Orthorhombic Sn3SeS from first principles

Sn3SeS was built from Zr3Se2 (I4/mmm; itself a constructed crystal) by replacing 50% of the Se by S in an ordered pattern, then replacing Zr by Sn.

The geometry is from r2SCAN (500 eV cutoff) under symmetry constraints. Values from PBEsol and the machine-learned potential PET-OMat-S follow a separate relaxation.

Computing times, on virtual CPUs of a shared Intel Xeon server
Method | k-points | One run
r2SCAN | 8×8×8 | 2.4 min on 6 CPUs
PBEsol | 8×8×8 | 3.3 min on 2 CPUs
HSE06 | 8×8×8 | 4.6 min on 16 CPUs
PET-OMat-S | n/a | under 1 s on 1 CPU
One run is the wall time to compute the 10-atom cell from scratch, at fixed geometry with those k-points, plus any analysis of its bands, orbitals and charges, which differs between methods.

A machine-learned potential finds that this structure, once disturbed, distorts and gains at least 45 meV per atom. The formation energy's elemental references include the S8 molecule. The density of states is a broadened average over interpolated bands, and can be 20% or more from the value at the Fermi level itself.

Property | r2SCAN | PBEsol | PET-OMat-S
Formation energy (eV/atom) | −0.128 | −0.228 | −0.194
Volume per atom (Å³) | 26.92 | 25.23 | 27.09
Density of states at E_F (states/eV per atom) | 0.31 | 0.33 | n/a
Highest phonon at Γ (cm⁻¹) | 212 | 200 | 190

It has no band gap in r2SCAN. It has none in HSE06 either.

At 0 K, r2SCAN finds it unstable, with imaginary vibration at the zone centre (down to 98i cm⁻¹).

Orthorhombic, Cmcm (No. 63), with a = 5.751 Å, b = 16.353 Å, c = 5.725 Å
Se 4c (0, 0.5740, 1/4)
S 4c (0, 0.0703, 3/4)
Sn 4c (0, 0.2495, 3/4), 4c (0, 0.3837, 1/4), 4c (0, 0.0924, 1/4)